Relaxed structures: ZnS0.125Se0.875/GaP0.625Sb0.375 on ZnSe(110)

Each layer is strained to the substrate's lattice, and an alloy is one quasirandom cell.

Bulk GaP0.625Sb0.375, strained in its (110) plane (GaP0.625Sb0.375), relaxed in r2SCAN+rVV10:
{"group": "Pm", "cell": {"a": 7.986, "b": 8.071, "c": 11.294, "beta": 90.0}, "sites": [["Ga", "1a", 0.5008, 0, 0.9792], ["Ga", "1a", 0.5241, 0, 0.5129], ["Ga", "1a", 0.9812, 0, 0.4939], ["Ga", "1a", 0.9992, 0, 0.9729], ["Ga", "1b", 0.4989, 0.5, 0.5267], ["Ga", "1b", 0.5196, 0.5, 0.9922], ["Ga", "1b", 0.9851, 0.5, 0.9865], ["Ga", "1b", 0.9967, 0.5, 0.5065], ["Ga", "2c", 0.2291, 0.25, 0.2615], ["Ga", "2c", 0.2484, 0.2679, 0.7579], ["Ga", "2c", 0.7536, 0.2516, 0.7473], ["Ga", "2c", 0.7659, 0.2702, 0.2456], ["P", "1a", 0.7588, 0, 0.6331], ["P", "1b", 0.2434, 0.5, 0.6322], ["P", "1b", 0.7539, 0.5, 0.6323], ["P", "1b", 0.7581, 0.5, 0.1172], ["P", "2c", 0.5057, 0.2556, 0.8687], ["P", "2c", 0.9903, 0.2556, 0.3823], ["P", "2c", 0.9959, 0.2557, 0.8683], ["Sb", "1a", 0.244, 0, 0.1194], ["Sb", "1a", 0.2469, 0, 0.6297], ["Sb", "1a", 0.7554, 0, 0.1194], ["Sb", "1b", 0.2468, 0.5, 0.1205], ["Sb", "2c", 0.5045, 0.2563, 0.381]]}

A superlattice of the two layers (32 Ga, 20 P, 4 S, 12 Sb, 28 Se and 32 Zn atoms), relaxed in r2SCAN:
128
Lattice="7.9861 0 0 0 11.294 0 0 0 31.9483" pbc="T T T"
Zn 3.978 0.053 0.788
Zn 0.021 5.653 0.818
Zn 0.012 0.125 0.924
Se 1.957 4.116 1.01
Se 6.048 4.124 1.04
Se 1.964 9.911 1.039
Se 6.02 9.902 1.035
Zn 3.997 5.467 1.136
Se 3.984 1.345 2.921
Se 0.008 6.952 2.922
S 0.014 1.333 2.983
Zn 1.922 2.704 3.041
Zn 6.068 2.653 3.001
Zn 1.99 8.383 2.971
Zn 5.996 8.377 2.979
Se 3.984 6.966 3.06
S 1.979 4.133 4.927
Se 5.993 4.149 4.936
Zn 0.06 5.51 4.916
Se 1.99 9.823 4.941
Se 6.003 9.825 4.937
Zn 3.997 11.224 4.916
Zn 0.005 11.256 4.884
Zn 3.916 5.485 4.991
Se 0.012 1.345 6.916
Se 3.979 1.357 6.91
Zn 5.998 2.743 6.926
Zn 1.985 2.792 6.863
Se 0.007 6.958 6.904
Se 3.978 6.966 6.944
Zn 1.982 8.401 6.931
Zn 5.996 8.381 6.91
Se 1.983 4.128 8.92
Se 6 4.14 8.925
Zn 3.984 5.536 8.923
Zn 0.006 5.564 8.916
Se 1.98 9.83 8.919
Se 5.999 9.837 8.884
Zn 3.979 11.237 8.919
Zn 0.008 11.285 8.97
Zn 5.988 8.384 10.846
S 0.009 1.348 10.898
Se 3.983 1.356 10.924
Zn 1.931 2.724 10.945
Zn 6.056 2.686 10.896
Se 0.008 6.971 10.917
Se 3.985 6.973 10.886
Zn 1.998 8.396 10.894
S 1.983 4.126 12.839
Zn 3.911 5.467 12.805
Se 5.999 9.831 12.798
Zn 0.01 11.262 12.807
Se 5.996 4.146 12.853
Zn 0.075 5.491 12.879
Se 1.991 9.826 12.873
Zn 3.99 11.234 12.924
Zn 5.978 8.338 14.739
Se 0.036 1.423 14.801
Se 3.935 6.945 14.762
Se 3.962 1.426 14.907
Zn 6.014 2.839 14.93
Zn 1.979 2.93 14.883
Se 0.042 6.956 14.877
Zn 1.99 8.522 14.959
Sb 5.997 9.924 16.742
P 1.978 4.238 16.82
P 6.016 4.241 16.776
Ga 3.994 5.479 16.76
P 1.963 9.987 16.787
Ga 0.112 0.105 16.911
Ga 3.857 0.063 17.016
Ga 0.009 5.57 16.956
Ga 5.991 2.829 18.657
Sb 3.961 7.092 18.748
Ga 1.864 8.598 18.666
P 0.031 1.578 18.768
P 3.951 1.572 18.845
Ga 1.981 2.95 18.817
P 0.076 7.058 18.832
Ga 6.164 8.43 18.823
Ga 0.003 0.398 20.837
Sb 6.023 4.252 20.837
Ga 3.809 5.567 20.806
Sb 1.945 10.031 20.84
Sb 6.042 10.03 20.846
Ga 3.986 0.307 20.88
P 1.927 4.22 20.855
Ga 0.152 5.79 20.873
P 0.032 1.567 22.905
P 3.949 1.561 22.915
Ga 1.971 2.929 22.881
P 0.075 7.064 22.911
Sb 3.96 7.071 22.881
Ga 6.157 8.432 22.871
Ga 6.002 2.811 22.998
Ga 1.871 8.6 23.011
Ga 0.118 0.224 24.87
Ga 3.838 0.162 24.866
P 1.964 4.246 24.869
P 6.038 4.242 24.86
Ga 4 5.443 24.87
Ga 0.02 5.655 24.864
P 1.935 10.046 24.864
Sb 6.013 10.002 24.91
Ga 6.005 2.817 26.725
Ga 1.87 8.595 26.714
P 0.039 1.577 26.829
P 3.949 1.574 26.805
P 0.078 7.055 26.823
Ga 1.974 2.952 26.869
Sb 3.949 7.057 26.868
Ga 6.151 8.403 26.933
Ga 3.992 0.308 28.825
Ga 0.004 0.382 28.876
P 1.93 4.239 28.911
Sb 6.018 4.276 28.878
Ga 0.14 5.813 28.877
Sb 1.957 10.031 28.88
Sb 6.036 10.03 28.94
Ga 3.814 5.601 28.976
Ga 1.977 2.811 30.835
P 3.971 1.494 30.881
P 0.044 7.071 30.909
P 0.016 1.491 30.962
Ga 5.999 2.731 30.951
Ga 1.888 8.5 30.979
Ga 6.136 8.458 30.982
Sb 3.987 7.034 31.095
